Relaxed point defects in W3Br2Se2 (P-1)

Each is one defect in a periodic cell, named by the atoms that it adds and removes. Nearby atoms may have rearranged, and its site needn't be the most stable one. Unless it was free, the lattice is the bulk crystal's, which may come from another functional.

One interstitial H atom (Br16HSe16W24, charge +1), loosely relaxed in r2SCAN+rVV10:
57
Lattice="6.0117 6.2369 6.7683 -6.8663 7.2666 -6.7321 -7.9351 6.2152 6.6975" pbc="T T T"
W -5.558 9.781 -3.067
W -3.891 5.331 -2.802
Br -8.114 8.737 -2.527
Se -4.692 7.713 -1.826
W -2.991 3.174 -1.621
W -10.382 9.919 -1.643
W -3.421 9.937 -1.603
Br -1.686 5.473 -1.356
Br -2.121 12.238 -1.326
Se -5.68 11.053 -0.85
Se -2.125 2.433 0.808
Se -9.523 9.171 0.796
Se -2.558 9.185 0.812
Br -6.123 8.008 1.33
W -4.822 10.31 1.588
Se -3.103 5.78 1.789
Se -10.498 12.499 1.779
Se -3.545 12.536 1.791
Br 0.335 4.748 2.476
Br -7.082 11.49 2.469
Br -0.108 11.5 2.505
W -3.915 8.151 2.764
W -11.308 14.884 2.79
W -4.337 14.903 2.8
W -2.234 3.713 3.027
W -9.631 10.444 3.023
W -2.668 10.472 3.021
W -6.099 9.25 3.653
W 0.875 9.257 3.694
W -6.519 16.003 3.683
W -4.414 4.813 3.91
W 2.551 4.828 3.943
W -4.855 11.573 3.909
Br -8.653 8.207 4.202
Br -1.686 8.222 4.21
Br -9.082 14.961 4.243
Se -5.215 7.188 4.899
Se 1.737 7.19 4.936
Se -5.654 13.935 4.916
W -3.948 9.417 5.069
Br -2.204 4.952 5.35
Br -2.647 11.712 5.35
Se -6.197 10.534 5.878
Se 0.759 10.538 5.917
Se -6.63 17.282 5.903
Se -3.007 8.836 7.518
H -3.289 7.346 7.779
Br -6.626 7.487 8.048
Br 0.318 7.494 8.09
Br -7.072 14.23 8.069
W -5.334 9.796 8.31
W -5.775 16.527 8.332
W 1.628 9.796 8.353
Se -4.052 12.013 8.543
Br -0.641 10.992 9.246
W -4.872 14.375 9.52
W -3.178 9.952 9.802

One interstitial H atom (Br16HSe16W24, charge -1), loosely relaxed in r2SCAN+rVV10:
57
Lattice="6.0117 6.2369 6.7683 -6.8663 7.2666 -6.7321 -7.9351 6.2152 6.6975" pbc="T T T"
W -5.471 9.998 -3.115
W -3.944 5.36 -2.794
Br -8.201 8.791 -2.519
Se -4.774 7.807 -1.896
W -3.043 3.202 -1.598
W -10.494 9.908 -1.609
W -3.355 9.953 -1.608
Br -1.758 5.502 -1.301
Br -9.236 12.219 -1.329
Se -5.557 11.188 -0.861
Se -2.269 2.417 0.83
Se -9.518 9.229 0.822
Se -2.592 9.161 0.843
Br -6.184 8.078 1.376
Br -6.636 14.708 1.379
W -4.823 10.342 1.62
Se -3.31 5.783 1.796
Se -10.563 12.541 1.798
Se -3.526 12.545 1.83
H 1.885 5.113 2.406
Br -7.093 11.521 2.516
Br -0.133 11.514 2.498
Br -0.221 4.689 2.616
W -3.964 8.169 2.808
W -4.454 14.878 2.83
W -11.273 14.958 2.757
W -2.439 3.71 3.044
W -9.668 10.498 3.058
W -2.671 10.464 3.053
W -6.106 9.307 3.716
W 0.867 9.25 3.688
W -6.634 15.977 3.715
W -4.564 4.81 3.947
W 2.814 4.919 3.914
W -4.839 11.596 3.949
Br -1.698 8.194 4.204
Br -8.651 8.295 4.299
Br -9.09 14.853 4.268
Se -5.258 7.225 4.944
Se 1.761 7.19 4.911
Se -5.723 13.917 4.963
W -3.934 9.43 5.137
Br -2.622 11.73 5.357
Br -9.856 18.394 5.456
Se 0.685 10.535 5.901
Se -6.145 10.614 5.955
Se -6.722 17.249 5.952
Se -2.943 8.635 7.548
Br -6.602 7.7 8.029
Br -7.015 14.165 8.105
W -5.096 9.953 8.344
W 1.471 9.77 8.368
W -5.783 16.532 8.354
Se -3.686 12.096 8.591
Br -0.649 11.041 9.212
W -4.825 14.399 9.548
W -2.984 9.906 9.82

One interstitial H atom (Br16HSe16W24, atomic moments summing to 0.9 μB), loosely relaxed in r2SCAN+rVV10:
57
Lattice="6.0117 6.2369 6.7683 -6.8663 7.2666 -6.7321 -7.9351 6.2152 6.6975" pbc="T T T"
W -5.514 9.941 -3.099
W -3.935 5.36 -2.795
Br -8.171 8.788 -2.511
Se -4.766 7.792 -1.87
W -3.031 3.209 -1.598
W -10.472 9.918 -1.609
W -3.386 9.945 -1.6
Br -1.744 5.511 -1.315
Br -9.206 12.227 -1.333
Se -5.586 11.165 -0.849
Se -2.235 2.433 0.832
Se -9.525 9.218 0.823
Se -2.589 9.172 0.843
Br -6.176 8.067 1.375
Br -6.615 14.728 1.38
W -4.827 10.339 1.627
Se -3.265 5.789 1.803
Se -10.555 12.542 1.794
Se -3.533 12.548 1.829
Br -7.093 11.519 2.51
Br -0.132 11.515 2.503
Br -0.117 4.7 2.607
W -3.959 8.168 2.808
W -11.295 14.935 2.77
W -4.424 14.893 2.83
W -2.39 3.721 3.05
W -9.664 10.495 3.051
W -2.674 10.47 3.054
W -6.111 9.298 3.71
W 0.865 9.26 3.697
W -6.606 15.984 3.713
W -4.536 4.814 3.945
W -4.845 11.597 3.949
W 2.715 4.918 3.962
Br -1.703 8.21 4.22
Br -8.655 8.285 4.281
Br -9.106 14.892 4.262
Se -5.257 7.219 4.938
Se 1.745 7.204 4.934
Se -5.706 13.927 4.959
W -3.94 9.428 5.134
Br -2.629 11.73 5.361
Br -9.925 18.412 5.439
Se 0.702 10.546 5.911
Se -6.169 10.607 5.938
Se -6.712 17.259 5.944
Se -2.992 8.643 7.557
Br -6.613 7.647 8.029
Br -7.031 14.18 8.108
W -5.166 9.89 8.293
W 1.507 9.782 8.371
W -5.787 16.535 8.354
Se -3.738 12.074 8.576
H -5.91 11.364 9.045
Br -0.661 11.011 9.233
W -4.84 14.4 9.551
W -3.07 9.918 9.816
